Relaxed structures from a DFT study of these cases:
- bis(cyclopentadienyl)dihydridomolybdenum adsorbed on Si(100)-(2×1), with one H on each dimer atom
- the reaction Si-H* + MoCp2H2 → Si-MoH2(C5H5)* + CpH (MoCp2H2 = bis(cyclopentadienyl)dihydridomolybdenum) on Si(100)-(2×1), with one H on each dimer atom
- the reaction MoCp2H2 → MoH(C5H5)2* + H* (opening one of the surface's Si-Si bonds; MoCp2H2 = bis(cyclopentadienyl)dihydridomolybdenum) on Si(100)-(2×1), with one H on each dimer atom
- the reaction Si-H* + MoCp2H2 → Si-MoH(C5H5)2* + H2 (MoCp2H2 = bis(cyclopentadienyl)dihydridomolybdenum) on Si(100)-(2×1), with one H on each dimer atom

They can include metastable forms and reference structures, such as a clean host or a free molecule. Learned potentials proposed many of the starting structures, and made any amorphous part.

A slab (C10H34MoSi56), relaxed in r2SCAN+rVV10 with the first 32 atoms held:
101
Lattice="10.8715 0 0 0 10.8715 0 0 0 30" pbc="T T F"
H 0.806 0.806 6.006
H 6.239 0.804 6
H 1.912 1.912 6.006
H 7.35 1.914 6
H 3.524 3.524 6.006
H 8.957 3.522 6
H 4.63 4.63 6.006
H 10.068 4.632 6
H 0.804 6.239 6
H 6.242 6.242 6.006
H 7.348 7.348 6.006
H 1.914 7.35 6
H 3.522 8.957 6
H 8.959 8.959 6.006
H 4.632 10.068 6
H 10.066 10.066 6.006
Si 0 0 6.928
Si 5.436 0 6.928
Si 2.718 2.718 6.928
Si 8.154 2.718 6.928
Si 0 5.436 6.928
Si 5.436 5.436 6.928
Si 2.718 8.154 6.928
Si 8.154 8.154 6.928
Si 4.077 1.359 8.287
Si 9.513 1.359 8.287
Si 1.359 4.077 8.287
Si 6.795 4.077 8.287
Si 4.077 6.795 8.287
Si 9.513 6.795 8.287
Si 1.359 9.513 8.287
Si 6.795 9.513 8.287
Si 8.127 0.02 9.641
Si 5.455 2.693 9.645
Si 10.85 2.74 9.64
Si 8.174 5.416 9.64
Si 2.696 5.463 9.641
Si 0.028 8.133 9.646
Si 5.412 8.178 9.647
Si 2.746 10.843 9.648
Si 1.362 1.357 10.914
Si 4.075 4.084 10.916
Si 6.794 6.795 10.919
Si 9.506 9.509 10.915
Si 6.774 1.334 11.082
Si 9.512 4.078 11.072
Si 1.384 6.814 11.088
Si 4.079 9.509 11.1
Si 10.867 -0.001 12.222
Si 2.72 2.719 12.227
Si 5.427 5.447 12.236
Si 8.145 8.157 12.238
Si 8.136 2.703 12.443
Si 0.012 5.453 12.45
Si 2.753 8.147 12.53
Si 5.437 10.843 12.526
Si 9.56 1.285 13.688
Si 3.979 1.434 13.744
Si 1.438 4.032 13.69
Si 6.71 4.127 13.677
Si 9.45 6.865 13.695
Si 1.281 9.608 13.731
Si 4.238 6.734 13.8
Si 6.856 9.364 13.782
Si 2.113 0.596 14.934
Si 0.436 2.284 14.885
Si 4.927 3.23 14.934
Si 3.225 4.933 14.935
Si 7.69 5.87 14.884
Si 10.36 8.665 14.926
Si 8.654 10.368 14.924
H 4.135 9.332 15.116
Si 6.021 7.596 15.18
H 8.204 5.336 16.182
C 4.132 9.346 16.194
H 0.058 2.656 16.283
H 5.324 2.865 16.332
H 2.815 5.256 16.337
H 10.735 8.29 16.328
H 8.313 10.768 16.326
H 2.361 0.327 16.377
H 5.539 0.149 16.643
H 2.629 7.779 16.69
C 3.292 8.561 17.026
C 4.867 10.257 17.001
H 8.465 7.469 17.075
H 4.731 6.718 17.267
Mo 5.496 8.172 17.641
C 7.76 7.545 17.886
H 6.845 5.511 17.969
C 4.455 10.028 18.349
C 6.905 6.511 18.364
C 3.49 8.968 18.367
H 8.019 9.651 18.523
C 7.539 8.696 18.665
H 2.981 8.572 19.231
H 4.801 10.577 19.209
C 6.158 7.017 19.474
C 6.562 8.372 19.652
H 5.476 6.459 20.093
H 6.191 9.042 20.411

A slab (C10H36MoSi56), relaxed in r2SCAN+rVV10 with the first 32 atoms held:
103
Lattice="10.8715 0 0 0 10.8715 0 0 0 30" pbc="T T F"
H 0.806 0.806 6.005
H 6.239 0.804 6
H 1.912 1.912 6.005
H 7.35 1.914 6
H 3.524 3.524 6.005
H 8.957 3.522 6
H 4.63 4.63 6.005
H 10.068 4.632 6
H 0.804 6.239 6
H 6.242 6.242 6.005
H 7.348 7.348 6.005
H 1.914 7.35 6
H 3.522 8.957 6
H 8.959 8.959 6.005
H 4.632 10.068 6
H 10.066 10.066 6.005
Si 0 0 6.928
Si 5.436 0 6.928
Si 2.718 2.718 6.928
Si 8.154 2.718 6.928
Si 0 5.436 6.928
Si 5.436 5.436 6.928
Si 2.718 8.154 6.928
Si 8.154 8.154 6.928
Si 4.077 1.359 8.287
Si 9.513 1.359 8.287
Si 1.359 4.077 8.287
Si 6.795 4.077 8.287
Si 4.077 6.795 8.287
Si 9.513 6.795 8.287
Si 1.359 9.513 8.287
Si 6.795 9.513 8.287
Si 8.13 0.023 9.643
Si 5.457 2.695 9.643
Si 10.849 2.742 9.644
Si 8.179 5.413 9.642
Si 2.694 5.458 9.644
Si 0.023 8.127 9.642
Si 5.413 8.177 9.644
Si 2.741 10.851 9.643
Si 1.36 1.361 10.92
Si 4.075 4.076 10.919
Si 6.799 6.795 10.915
Si 9.511 9.507 10.913
Si 6.792 1.36 11.083
Si 9.514 4.078 11.086
Si 1.356 6.792 11.085
Si 4.076 9.515 11.083
Si 2.716 2.72 12.242
Si 5.442 5.434 12.226
Si 8.155 8.152 12.237
Si 0.001 10.863 12.223
Si 5.434 0.002 12.487
Si 8.15 2.72 12.48
Si 10.869 5.437 12.494
Si 2.715 8.155 12.478
Si 9.583 1.272 13.703
Si 4 1.437 13.734
Si 1.433 4.001 13.741
Si 6.72 4.157 13.727
Si 4.16 6.724 13.705
Si 9.433 6.872 13.737
Si 6.871 9.437 13.725
Si 1.279 9.585 13.723
Si 2.209 0.499 14.944
Si 0.494 2.189 14.928
Si 4.932 3.228 14.949
Si 3.24 4.943 14.934
Si 5.938 7.649 14.94
Si 8.661 10.367 14.942
Si 7.64 5.947 14.952
Si 10.363 8.663 14.951
H 2.575 0.125 16.343
H 0.08 2.525 16.32
H 5.305 2.861 16.348
H 2.894 5.359 16.326
H 5.546 8.025 16.331
H 10.74 8.295 16.347
H 8.287 10.76 16.333
H 8.003 5.577 16.35
H 0.529 4.894 16.632
H 2.334 3.128 17.172
C 0.111 5.158 17.591
H 9.28 3.703 17.829
C 2.309 3.036 18.246
C 9.865 4.519 18.221
H 1.362 6.919 18.225
C 0.561 6.228 18.431
H 0.854 1.353 18.583
H 3.812 4.57 18.92
C 1.519 2.1 18.987
C 3.092 3.807 19.166
C 9.624 5.213 19.438
Mo 0.871 4.227 19.476
C 10.576 6.251 19.566
H 8.857 4.973 20.156
C 1.831 2.291 20.361
H 10.653 6.931 20.398
C 2.787 3.328 20.47
H 10.76 3.571 20.671
H 1.287 5.092 20.856
H 1.396 1.751 21.185
H 3.199 3.707 21.39
